Relaxed structures from a DFT study of these cases:
- MoO2Cl2 adsorbed on a full inhibitor layer of trimethoxy(phenyl)silane (bound by SiPh(OMe)3 → SiC8H11O2* + CH3O*; 1.1 per nm²) on bare TiN(100)
- MoO2Cl2 adsorbed on a full inhibitor layer of trimethoxy(phenyl)silane (bound by SiPh(OMe)3 → SiC8H11O2* + CH3O*; 1.1 per nm²), less one molecule per cell, on bare TiN(100)
- the reaction MoO2Cl2 → MoO2Cl* + Cl* at a full inhibitor layer of trimethoxy(phenyl)silane (bound by SiPh(OMe)3 → SiC8H11O2* + CH3O*; 1.1 per nm²), less one molecule per cell, on bare TiN(100)

They can include metastable forms and reference structures, such as a clean host or a free molecule. Learned potentials proposed many of the starting structures, and made any amorphous part.

A slab (C18Cl2H28MoN80O8Si2Ti80), relaxed in r2SCAN+rVV10 with the first 80 atoms held:
219
Lattice="13.3585 0 0 0 13.3585 0 0 0 25" pbc="T T F"
N 0 0 6
N 6.679 0 6
Ti 4.676 0.668 6
Ti 11.355 0.668 6
N 2.672 1.336 6
N 9.351 1.336 6
Ti 0.668 2.004 6
Ti 7.347 2.004 6
N 5.343 2.672 6
N 12.023 2.672 6
Ti 3.34 3.34 6
Ti 10.019 3.34 6
N 1.336 4.008 6
N 8.015 4.008 6
Ti 6.011 4.676 6
Ti 12.691 4.676 6
N 4.008 5.343 6
N 10.687 5.343 6
Ti 2.004 6.011 6
Ti 8.683 6.011 6
N 0 6.679 6
N 6.679 6.679 6
Ti 4.676 7.347 6
Ti 11.355 7.347 6
N 2.672 8.015 6
N 9.351 8.015 6
Ti 0.668 8.683 6
Ti 7.347 8.683 6
N 5.343 9.351 6
N 12.023 9.351 6
Ti 3.34 10.019 6
Ti 10.019 10.019 6
N 1.336 10.687 6
N 8.015 10.687 6
Ti 6.011 11.355 6
Ti 12.691 11.355 6
N 4.008 12.023 6
N 10.687 12.023 6
Ti 2.004 12.691 6
Ti 8.683 12.691 6
Ti 0 0 8.112
Ti 6.679 0 8.112
N 4.676 0.668 8.112
N 11.355 0.668 8.112
Ti 2.672 1.336 8.112
Ti 9.351 1.336 8.112
N 0.668 2.004 8.112
N 7.347 2.004 8.112
Ti 5.343 2.672 8.112
Ti 12.023 2.672 8.112
N 3.34 3.34 8.112
N 10.019 3.34 8.112
Ti 1.336 4.008 8.112
Ti 8.015 4.008 8.112
N 6.011 4.676 8.112
N 12.691 4.676 8.112
Ti 4.008 5.343 8.112
Ti 10.687 5.343 8.112
N 2.004 6.011 8.112
N 8.683 6.011 8.112
Ti 0 6.679 8.112
Ti 6.679 6.679 8.112
N 4.676 7.347 8.112
N 11.355 7.347 8.112
Ti 2.672 8.015 8.112
Ti 9.351 8.015 8.112
N 0.668 8.683 8.112
N 7.347 8.683 8.112
Ti 5.343 9.351 8.112
Ti 12.023 9.351 8.112
N 3.34 10.019 8.112
N 10.019 10.019 8.112
Ti 1.336 10.687 8.112
Ti 8.015 10.687 8.112
N 6.011 11.355 8.112
N 12.691 11.355 8.112
Ti 4.008 12.023 8.112
Ti 10.687 12.023 8.112
N 2.004 12.691 8.112
N 8.683 12.691 8.112
N 6.682 0.005 10.231
Ti 4.664 0.644 10.206
N 2.676 1.341 10.232
Ti 0.667 1.993 10.208
Ti 7.358 2.022 10.214
N 5.344 2.666 10.228
N 12.017 2.676 10.237
Ti 3.351 3.351 10.233
Ti 9.997 3.352 10.223
N 1.331 4.011 10.233
Ti 6.031 4.679 10.208
Ti 12.668 4.704 10.207
N 4.013 5.343 10.246
Ti 2.009 6.023 10.217
Ti 8.714 6.002 10.201
N 6.687 6.68 10.238
Ti 4.66 7.347 10.24
N 2.666 8.027 10.236
N 9.348 8.014 10.249
Ti 0.652 8.658 10.23
Ti 7.376 8.671 10.209
N 5.351 9.346 10.234
Ti 3.349 10.031 10.214
Ti 10.044 9.998 10.211
N 1.332 10.686 10.235
N 8.016 10.689 10.235
Ti 5.978 11.365 10.209
Ti 12.673 11.369 10.218
N 10.683 12.014 10.227
Ti 2.028 12.692 10.213
Ti 8.702 12.695 10.228
N 0.006 13.357 10.234
Ti 11.347 0.662 10.274
N 9.349 1.344 10.252
N 8.014 4.012 10.264
N 10.686 5.338 10.254
N 13.355 6.678 10.265
Ti 11.337 7.342 10.332
N 12.028 9.351 10.263
N 4.006 12.023 10.258
Ti 2.68 1.365 12.232
Ti 5.365 2.664 12.214
Ti 12.08 2.746 12.215
Ti 1.347 3.99 12.215
Ti 6.771 6.657 12.208
Ti 5.39 9.462 12.213
Ti 1.351 10.707 12.212
Ti 8.017 10.69 12.21
Ti 0.101 13.343 12.238
Ti 6.664 13.32 12.214
N 4.682 0.679 12.341
Ti 9.224 1.4 12.281
N 0.672 2.002 12.341
N 7.317 1.994 12.342
N 10.009 3.312 12.326
N 5.997 4.688 12.292
N 12.703 4.65 12.325
Ti 3.965 5.223 12.285
N 2.026 6.002 12.316
N 8.659 6.003 12.308
N 11.374 7.381 12.326
Ti 2.559 8.072 12.271
N 7.337 8.694 12.34
N 3.349 10.028 12.338
N 10.01 10.024 12.343
N 6.029 11.364 12.348
N 12.712 11.377 12.331
Ti 10.642 11.921 12.263
N 3.343 3.321 12.41
Ti 0.017 6.606 12.4
N 0.679 8.697 12.363
Ti 12.103 9.406 12.372
N 2.012 12.699 12.355
N 8.668 12.696 12.366
Ti 7.988 4.022 12.538
Ti 10.653 5.32 12.494
Ti 9.341 8.065 12.518
Ti 3.978 12.038 12.506
N 11.353 0.67 12.564
N 4.707 7.369 12.574
Si 11.111 0.5 14.248
Mo 11.127 7.068 14.33
Si 4.435 7.3 14.254
O 7.697 3.946 14.384
O 9.465 7.94 14.41
O 4.121 12.052 14.407
O 10.631 5.304 14.461
O 4.205 5.669 14.5
O 2.961 8.024 14.464
O 10.756 12.248 14.457
O 9.755 1.346 14.632
H 5.681 3.563 14.626
H 6.081 12.568 14.842
Cl 0.121 6.39 14.916
Cl 12.128 9.389 14.883
H 6.778 2.207 15.011
H 4.873 0.486 15.113
C 12.647 0.991 15.129
C 6.672 3.303 15.053
H 2.777 9.988 15.101
H 0.056 12.33 15.111
C 0.301 0.023 15.242
H 12.218 3.124 15.241
H 5.121 10.04 15.224
H 9.678 10.656 15.157
H 8.824 12.236 15.217
C 5.037 12.757 15.171
C 12.974 2.343 15.329
C 5.727 7.958 15.378
C 2.491 8.983 15.425
C 9.776 11.721 15.366
C 1.615 0.399 15.52
H 9.7 3.243 15.472
H 3.488 4.072 15.546
H 1.408 8.884 15.474
C 0.92 2.713 15.627
C 5.843 9.335 15.634
H 2.394 13.004 15.555
C 1.92 1.743 15.707
C 3.576 5.149 15.675
H 6.648 6.024 15.686
C 9.633 2.204 15.789
H 1.145 3.761 15.781
H 2.585 5.591 15.797
H 2.943 2.028 15.928
C 6.686 7.086 15.915
H 6.64 3.599 16.113
H 8.663 2.014 16.244
H 4.979 12.458 16.228
H 2.934 8.773 16.401
C 6.879 9.812 16.428
H 10.122 11.856 16.393
H 10.419 1.963 16.507
H 4.196 5.362 16.55
H 6.957 10.875 16.627
C 7.715 7.571 16.709
C 7.807 8.931 16.972
H 8.459 6.887 17.099
H 8.618 9.308 17.584

A slab (C18Cl2H28MoN80O8Si2Ti80), relaxed in r2SCAN+rVV10 with the first 80 atoms held:
219
Lattice="13.3585 0 0 0 13.3585 0 0 0 25" pbc="T T F"
N 0 0 6
N 6.679 0 6
Ti 4.676 0.668 6
Ti 11.355 0.668 6
N 2.672 1.336 6
N 9.351 1.336 6
Ti 0.668 2.004 6
Ti 7.347 2.004 6
N 5.343 2.672 6
N 12.023 2.672 6
Ti 3.34 3.34 6
Ti 10.019 3.34 6
N 1.336 4.008 6
N 8.015 4.008 6
Ti 6.011 4.676 6
Ti 12.691 4.676 6
N 4.008 5.343 6
N 10.687 5.343 6
Ti 2.004 6.011 6
Ti 8.683 6.011 6
N 0 6.679 6
N 6.679 6.679 6
Ti 4.676 7.347 6
Ti 11.355 7.347 6
N 2.672 8.015 6
N 9.351 8.015 6
Ti 0.668 8.683 6
Ti 7.347 8.683 6
N 5.343 9.351 6
N 12.023 9.351 6
Ti 3.34 10.019 6
Ti 10.019 10.019 6
N 1.336 10.687 6
N 8.015 10.687 6
Ti 6.011 11.355 6
Ti 12.691 11.355 6
N 4.008 12.023 6
N 10.687 12.023 6
Ti 2.004 12.691 6
Ti 8.683 12.691 6
Ti 0 0 8.112
Ti 6.679 0 8.112
N 4.676 0.668 8.112
N 11.355 0.668 8.112
Ti 2.672 1.336 8.112
Ti 9.351 1.336 8.112
N 0.668 2.004 8.112
N 7.347 2.004 8.112
Ti 5.343 2.672 8.112
Ti 12.023 2.672 8.112
N 3.34 3.34 8.112
N 10.019 3.34 8.112
Ti 1.336 4.008 8.112
Ti 8.015 4.008 8.112
N 6.011 4.676 8.112
N 12.691 4.676 8.112
Ti 4.008 5.343 8.112
Ti 10.687 5.343 8.112
N 2.004 6.011 8.112
N 8.683 6.011 8.112
Ti 0 6.679 8.112
Ti 6.679 6.679 8.112
N 4.676 7.347 8.112
N 11.355 7.347 8.112
Ti 2.672 8.015 8.112
Ti 9.351 8.015 8.112
N 0.668 8.683 8.112
N 7.347 8.683 8.112
Ti 5.343 9.351 8.112
Ti 12.023 9.351 8.112
N 3.34 10.019 8.112
N 10.019 10.019 8.112
Ti 1.336 10.687 8.112
Ti 8.015 10.687 8.112
N 6.011 11.355 8.112
N 12.691 11.355 8.112
Ti 4.008 12.023 8.112
Ti 10.687 12.023 8.112
N 2.004 12.691 8.112
N 8.683 12.691 8.112
N 6.682 0.004 10.23
Ti 4.664 0.643 10.206
N 2.677 1.341 10.233
Ti 0.667 1.993 10.209
Ti 7.357 2.022 10.214
N 5.344 2.665 10.227
N 12.018 2.675 10.237
Ti 3.351 3.351 10.232
Ti 9.997 3.352 10.223
N 1.331 4.011 10.234
Ti 6.031 4.679 10.208
Ti 12.669 4.705 10.207
N 4.013 5.343 10.245
Ti 2.01 6.023 10.216
Ti 8.714 6.002 10.201
N 6.687 6.68 10.238
Ti 4.659 7.347 10.239
N 2.666 8.027 10.236
N 9.348 8.014 10.249
Ti 0.652 8.658 10.231
Ti 7.376 8.671 10.21
N 5.351 9.345 10.234
Ti 3.35 10.031 10.214
Ti 10.045 9.999 10.211
N 1.332 10.686 10.235
N 8.016 10.689 10.235
Ti 5.978 11.364 10.209
Ti 12.673 11.369 10.218
N 10.683 12.013 10.227
Ti 2.029 12.692 10.212
Ti 8.702 12.695 10.228
N 0.006 13.357 10.233
Ti 11.347 0.661 10.273
N 9.349 1.344 10.252
N 8.013 4.012 10.263
N 10.687 5.338 10.254
N 13.355 6.679 10.265
Ti 11.336 7.342 10.329
N 12.029 9.35 10.262
N 4.007 12.023 10.258
Ti 2.68 1.365 12.233
Ti 5.365 2.664 12.213
Ti 12.08 2.746 12.215
Ti 1.348 3.991 12.216
Ti 6.772 6.658 12.208
Ti 5.39 9.462 12.214
Ti 1.352 10.708 12.213
Ti 8.017 10.69 12.21
Ti 0.101 13.343 12.236
Ti 6.663 13.32 12.214
N 4.682 0.679 12.34
Ti 9.224 1.4 12.282
N 0.672 2.003 12.344
N 7.316 1.994 12.342
N 10.009 3.309 12.325
N 12.703 4.649 12.324
N 5.998 4.687 12.291
Ti 3.966 5.224 12.283
N 2.026 6.003 12.316
N 8.659 6.002 12.307
N 11.374 7.383 12.325
Ti 2.558 8.071 12.272
N 7.337 8.694 12.339
N 3.349 10.028 12.339
N 10.01 10.024 12.343
N 6.03 11.364 12.349
N 12.713 11.377 12.332
Ti 10.642 11.921 12.262
N 3.344 3.321 12.41
Ti 0.015 6.605 12.401
N 0.679 8.698 12.363
Ti 12.105 9.409 12.369
N 2.012 12.699 12.356
N 8.668 12.695 12.365
Ti 7.989 4.022 12.539
Ti 10.653 5.321 12.499
Ti 9.344 8.063 12.518
Ti 3.978 12.038 12.508
N 11.354 0.67 12.564
N 4.708 7.369 12.573
Si 11.114 0.497 14.246
Mo 11.127 7.059 14.33
Si 4.433 7.295 14.253
O 7.697 3.944 14.385
O 9.464 7.934 14.408
O 4.119 12.053 14.408
O 10.624 5.296 14.463
O 4.204 5.663 14.492
O 2.96 8.018 14.464
O 10.756 12.245 14.453
O 9.757 1.343 14.628
H 5.68 3.573 14.629
H 6.076 12.584 14.842
Cl 0.121 6.381 14.915
Cl 12.128 9.382 14.882
H 6.769 2.206 15
H 4.857 0.49 15.12
C 12.644 0.981 15.139
C 6.669 3.302 15.052
H 2.777 9.982 15.103
H 0.053 12.32 15.115
H 5.12 10.034 15.215
H 9.677 10.653 15.153
H 8.825 12.234 15.216
C 5.031 12.762 15.174
C 0.296 0.012 15.263
H 12.215 3.114 15.261
C 12.968 2.331 15.359
C 5.726 7.952 15.376
C 2.489 8.977 15.426
C 9.778 11.718 15.363
H 9.691 3.228 15.495
H 3.439 4.056 15.484
H 1.406 8.879 15.474
C 1.603 0.383 15.574
C 3.56 5.124 15.65
C 5.843 9.33 15.626
H 2.38 12.987 15.616
C 0.907 2.696 15.691
H 6.648 6.02 15.69
C 1.904 1.724 15.784
C 9.622 2.183 15.796
H 2.582 5.591 15.786
H 1.129 3.742 15.864
C 6.687 7.082 15.914
H 2.921 2.006 16.037
H 6.643 3.589 16.113
H 8.649 1.986 16.239
H 4.977 12.459 16.23
H 2.931 8.766 16.402
C 6.882 9.811 16.414
H 10.125 11.851 16.39
H 10.402 1.934 16.518
H 4.186 5.29 16.53
H 6.96 10.875 16.608
C 7.719 7.571 16.702
C 7.812 8.933 16.958
H 8.466 6.889 17.091
H 8.626 9.313 17.564

A slab (C18Cl2H28MoN80O8Si2Ti80), relaxed in r2SCAN+rVV10 with the first 80 atoms held:
219
Lattice="13.3585 0 0 0 13.3585 0 0 0 25" pbc="T T F"
N 0 0 6
N 6.679 0 6
Ti 4.676 0.668 6
Ti 11.355 0.668 6
N 2.672 1.336 6
N 9.351 1.336 6
Ti 0.668 2.004 6
Ti 7.347 2.004 6
N 5.343 2.672 6
N 12.023 2.672 6
Ti 3.34 3.34 6
Ti 10.019 3.34 6
N 1.336 4.008 6
N 8.015 4.008 6
Ti 6.011 4.676 6
Ti 12.691 4.676 6
N 4.008 5.343 6
N 10.687 5.343 6
Ti 2.004 6.011 6
Ti 8.683 6.011 6
N 0 6.679 6
N 6.679 6.679 6
Ti 4.676 7.347 6
Ti 11.355 7.347 6
N 2.672 8.015 6
N 9.351 8.015 6
Ti 0.668 8.683 6
Ti 7.347 8.683 6
N 5.343 9.351 6
N 12.023 9.351 6
Ti 3.34 10.019 6
Ti 10.019 10.019 6
N 1.336 10.687 6
N 8.015 10.687 6
Ti 6.011 11.355 6
Ti 12.691 11.355 6
N 4.008 12.023 6
N 10.687 12.023 6
Ti 2.004 12.691 6
Ti 8.683 12.691 6
Ti 0 0 8.112
Ti 6.679 0 8.112
N 4.676 0.668 8.112
N 11.355 0.668 8.112
Ti 2.672 1.336 8.112
Ti 9.351 1.336 8.112
N 0.668 2.004 8.112
N 7.347 2.004 8.112
Ti 5.343 2.672 8.112
Ti 12.023 2.672 8.112
N 3.34 3.34 8.112
N 10.019 3.34 8.112
Ti 1.336 4.008 8.112
Ti 8.015 4.008 8.112
N 6.011 4.676 8.112
N 12.691 4.676 8.112
Ti 4.008 5.343 8.112
Ti 10.687 5.343 8.112
N 2.004 6.011 8.112
N 8.683 6.011 8.112
Ti 0 6.679 8.112
Ti 6.679 6.679 8.112
N 4.676 7.347 8.112
N 11.355 7.347 8.112
Ti 2.672 8.015 8.112
Ti 9.351 8.015 8.112
N 0.668 8.683 8.112
N 7.347 8.683 8.112
Ti 5.343 9.351 8.112
Ti 12.023 9.351 8.112
N 3.34 10.019 8.112
N 10.019 10.019 8.112
Ti 1.336 10.687 8.112
Ti 8.015 10.687 8.112
N 6.011 11.355 8.112
N 12.691 11.355 8.112
Ti 4.008 12.023 8.112
Ti 10.687 12.023 8.112
N 2.004 12.691 8.112
N 8.683 12.691 8.112
N 6.682 0.005 10.231
Ti 4.665 0.643 10.205
N 2.677 1.341 10.232
Ti 0.667 1.993 10.208
Ti 7.358 2.022 10.214
N 5.344 2.665 10.227
N 12.018 2.675 10.237
Ti 3.352 3.351 10.232
Ti 9.997 3.351 10.223
N 1.331 4.01 10.233
Ti 6.031 4.679 10.208
Ti 12.668 4.705 10.207
N 4.013 5.344 10.245
Ti 2.009 6.024 10.217
Ti 8.714 6.003 10.202
N 6.687 6.68 10.238
Ti 4.659 7.346 10.239
N 2.666 8.027 10.236
N 9.348 8.014 10.25
Ti 0.652 8.659 10.231
Ti 7.376 8.671 10.209
N 5.351 9.346 10.234
Ti 3.35 10.032 10.214
Ti 10.045 9.998 10.211
N 1.332 10.686 10.235
N 8.016 10.689 10.235
Ti 5.978 11.365 10.209
Ti 12.673 11.368 10.218
N 10.684 12.014 10.227
Ti 2.029 12.691 10.212
Ti 8.702 12.696 10.228
N 0.006 13.357 10.233
Ti 11.347 0.662 10.273
N 9.349 1.344 10.252
N 8.014 4.012 10.264
N 10.686 5.338 10.254
N 13.355 6.678 10.264
Ti 11.337 7.343 10.331
N 12.029 9.351 10.262
N 4.007 12.023 10.258
Ti 2.681 1.365 12.231
Ti 5.364 2.664 12.213
Ti 12.08 2.745 12.215
Ti 1.347 3.99 12.215
Ti 6.771 6.658 12.208
Ti 5.39 9.462 12.214
Ti 1.351 10.708 12.213
Ti 8.017 10.691 12.21
Ti 0.101 13.344 12.236
Ti 6.663 13.32 12.214
N 4.682 0.679 12.341
Ti 9.224 1.4 12.282
N 0.672 2.003 12.344
N 7.317 1.995 12.342
N 10.009 3.311 12.326
N 12.704 4.649 12.324
N 5.998 4.688 12.292
Ti 3.966 5.223 12.284
N 2.026 6.002 12.316
N 8.659 6.003 12.307
N 11.375 7.381 12.326
Ti 2.559 8.072 12.271
N 7.336 8.695 12.339
N 3.349 10.028 12.339
N 10.01 10.025 12.343
N 6.029 11.364 12.349
N 12.713 11.378 12.331
Ti 10.643 11.921 12.262
N 3.343 3.32 12.409
Ti 0.017 6.606 12.399
N 0.68 8.698 12.363
Ti 12.103 9.407 12.372
N 2.011 12.699 12.356
N 8.668 12.696 12.366
Ti 7.988 4.022 12.539
Ti 10.654 5.32 12.494
Ti 9.342 8.064 12.517
Ti 3.978 12.038 12.508
N 11.354 0.67 12.565
N 4.708 7.369 12.574
Si 11.113 0.498 14.247
Mo 11.13 7.07 14.33
Si 4.433 7.296 14.253
O 7.694 3.945 14.385
O 9.464 7.937 14.408
O 4.116 12.055 14.408
O 10.627 5.306 14.458
O 4.206 5.664 14.495
O 2.959 8.019 14.463
O 10.755 12.246 14.454
O 9.756 1.344 14.63
H 5.678 3.56 14.62
H 6.071 12.583 14.849
Cl 0.121 6.385 14.914
Cl 12.13 9.388 14.884
H 6.774 2.206 15.011
H 4.853 0.493 15.118
C 12.644 0.981 15.141
C 6.667 3.302 15.051
H 2.773 9.981 15.106
H 0.049 12.318 15.119
H 5.112 10.037 15.221
H 9.678 10.653 15.152
H 8.826 12.234 15.22
C 5.025 12.764 15.176
C 0.293 0.01 15.267
H 12.22 3.115 15.257
C 12.971 2.33 15.358
C 5.725 7.956 15.378
C 2.487 8.975 15.427
C 9.778 11.717 15.364
H 9.712 3.24 15.476
H 3.473 4.056 15.51
H 1.404 8.875 15.475
C 1.6 0.378 15.582
C 5.836 9.334 15.631
H 2.376 12.982 15.626
C 0.909 2.692 15.696
C 3.563 5.131 15.656
H 6.651 6.026 15.688
C 1.903 1.719 15.794
C 9.632 2.2 15.788
H 2.571 5.573 15.772
H 1.133 3.738 15.869
C 6.686 7.087 15.915
H 2.919 1.999 16.05
H 6.631 3.6 16.11
H 8.656 2.019 16.234
H 4.966 12.464 16.232
H 2.93 8.763 16.402
C 6.872 9.816 16.422
H 10.128 11.848 16.391
H 10.409 1.949 16.513
H 4.173 5.331 16.541
H 6.948 10.879 16.62
C 7.715 7.577 16.707
C 7.804 8.938 16.967
H 8.462 6.896 17.097
H 8.615 9.319 17.577

A slab (C9Cl2H14MoN80O5SiTi80), relaxed in r2SCAN+rVV10 with the first 80 atoms held:
192
Lattice="13.3585 0 0 0 13.3585 0 0 0 25" pbc="T T F"
N 0 0 6
N 6.679 0 6
Ti 4.676 0.668 6
Ti 11.355 0.668 6
N 2.672 1.336 6
N 9.351 1.336 6
Ti 0.668 2.004 6
Ti 7.347 2.004 6
N 5.343 2.672 6
N 12.023 2.672 6
Ti 3.34 3.34 6
Ti 10.019 3.34 6
N 1.336 4.008 6
N 8.015 4.008 6
Ti 6.011 4.676 6
Ti 12.691 4.676 6
N 4.008 5.343 6
N 10.687 5.343 6
Ti 2.004 6.011 6
Ti 8.683 6.011 6
N 0 6.679 6
N 6.679 6.679 6
Ti 4.676 7.347 6
Ti 11.355 7.347 6
N 2.672 8.015 6
N 9.351 8.015 6
Ti 0.668 8.683 6
Ti 7.347 8.683 6
N 5.343 9.351 6
N 12.023 9.351 6
Ti 3.34 10.019 6
Ti 10.019 10.019 6
N 1.336 10.687 6
N 8.015 10.687 6
Ti 6.011 11.355 6
Ti 12.691 11.355 6
N 4.008 12.023 6
N 10.687 12.023 6
Ti 2.004 12.691 6
Ti 8.683 12.691 6
Ti 0 0 8.112
Ti 6.679 0 8.112
N 4.676 0.668 8.112
N 11.355 0.668 8.112
Ti 2.672 1.336 8.112
Ti 9.351 1.336 8.112
N 0.668 2.004 8.112
N 7.347 2.004 8.112
Ti 5.343 2.672 8.112
Ti 12.023 2.672 8.112
N 3.34 3.34 8.112
N 10.019 3.34 8.112
Ti 1.336 4.008 8.112
Ti 8.015 4.008 8.112
N 6.011 4.676 8.112
N 12.691 4.676 8.112
Ti 4.008 5.343 8.112
Ti 10.687 5.343 8.112
N 2.004 6.011 8.112
N 8.683 6.011 8.112
Ti 0 6.679 8.112
Ti 6.679 6.679 8.112
N 4.676 7.347 8.112
N 11.355 7.347 8.112
Ti 2.672 8.015 8.112
Ti 9.351 8.015 8.112
N 0.668 8.683 8.112
N 7.347 8.683 8.112
Ti 5.343 9.351 8.112
Ti 12.023 9.351 8.112
N 3.34 10.019 8.112
N 10.019 10.019 8.112
Ti 1.336 10.687 8.112
Ti 8.015 10.687 8.112
N 6.011 11.355 8.112
N 12.691 11.355 8.112
Ti 4.008 12.023 8.112
Ti 10.687 12.023 8.112
N 2.004 12.691 8.112
N 8.683 12.691 8.112
N 6.681 0.003 10.238
N 13.357 0 10.235
Ti 4.674 0.68 10.204
N 2.677 1.341 10.236
N 9.344 1.341 10.245
Ti 0.669 1.999 10.21
Ti 7.337 2.031 10.223
N 12.019 2.67 10.236
Ti 10.007 3.331 10.224
Ti 3.373 3.357 10.228
N 1.347 4.009 10.234
Ti 12.69 4.669 10.229
N 10.678 5.346 10.233
Ti 2.018 6.007 10.207
Ti 8.648 5.995 10.216
N 0.002 6.678 10.234
Ti 4.69 7.315 10.229
Ti 11.35 7.349 10.203
N 2.677 8.011 10.237
N 9.348 8.01 10.234
Ti 0.666 8.683 10.21
Ti 7.34 8.669 10.208
N 5.342 9.344 10.237
N 12.022 9.348 10.233
Ti 3.344 10.012 10.213
Ti 10.022 10.033 10.231
N 1.335 10.683 10.235
N 8.013 10.685 10.234
Ti 6.013 11.354 10.208
Ti 12.677 11.364 10.235
N 4.009 12.023 10.233
N 10.688 12.025 10.24
Ti 1.997 12.688 10.226
Ti 8.704 12.7 10.238
Ti 11.355 0.664 10.258
N 5.343 2.675 10.268
N 8.01 4.01 10.26
Ti 6.008 4.677 10.257
N 4.01 5.343 10.27
N 6.676 6.676 10.27
Ti 2.668 1.355 12.232
Ti 12.083 2.773 12.232
Ti 1.342 4.008 12.224
Ti 10.686 5.359 12.217
Ti 13.353 6.67 12.222
Ti 2.662 8.018 12.224
Ti 9.367 8.028 12.223
Ti 12.046 9.324 12.223
Ti 5.329 9.364 12.226
Ti 1.341 10.666 12.222
Ti 7.993 10.682 12.222
Ti 3.996 12.021 12.221
Ti 0.116 13.339 12.241
Ti 6.671 13.325 12.223
Ti 9.237 1.39 12.276
N 0.676 2.007 12.33
N 3.32 3.333 12.34
N 10.033 3.357 12.331
N 6 4.685 12.334
N 1.985 6.023 12.315
N 8.704 6.031 12.327
N 4.661 7.372 12.331
Ti 10.651 11.883 12.284
N 4.67 0.647 12.368
N 7.339 1.983 12.352
Ti 5.329 2.584 12.438
Ti 8.022 4.038 12.419
N 12.697 4.691 12.401
Ti 3.99 5.339 12.416
Ti 6.703 6.766 12.436
N 11.357 7.347 12.379
N 0.671 8.675 12.387
N 7.344 8.698 12.368
N 3.339 10.013 12.382
N 10.016 9.994 12.408
N 12.704 11.342 12.385
N 6.004 11.351 12.382
N 2.019 12.678 12.385
N 8.671 12.684 12.372
N 11.366 0.674 12.565
Si 11.136 0.538 14.247
O 5.47 2.942 14.317
O 6.594 6.391 14.317
O 8.054 4.076 14.426
O 9.722 1.359 14.511
O 10.821 12.292 14.529
Mo 6.059 4.663 14.629
H 10.039 4.263 14.857
Cl 3.721 5.453 14.879
H 0.371 12.683 15.011
C 12.629 1.189 15.12
H 12.138 10.825 15.143
C 0.435 0.401 15.159
C 9.071 4.601 15.25
H 9.034 5.697 15.248
C 12.764 2.572 15.334
H 11.88 3.205 15.329
H 2.573 0.351 15.399
C 1.687 0.978 15.372
H 7.911 1.78 15.368
H 8.426 0.067 15.499
C 8.75 1.109 15.545
C 1.804 2.354 15.545
C 0.658 3.147 15.542
C 11.294 11.399 15.537
H 2.779 2.809 15.683
H 0.748 4.217 15.701
H 10.483 10.72 15.796
H 8.949 4.248 16.276
H 11.609 11.952 16.422
H 9.19 1.322 16.521
Cl 6.253 4.514 16.966
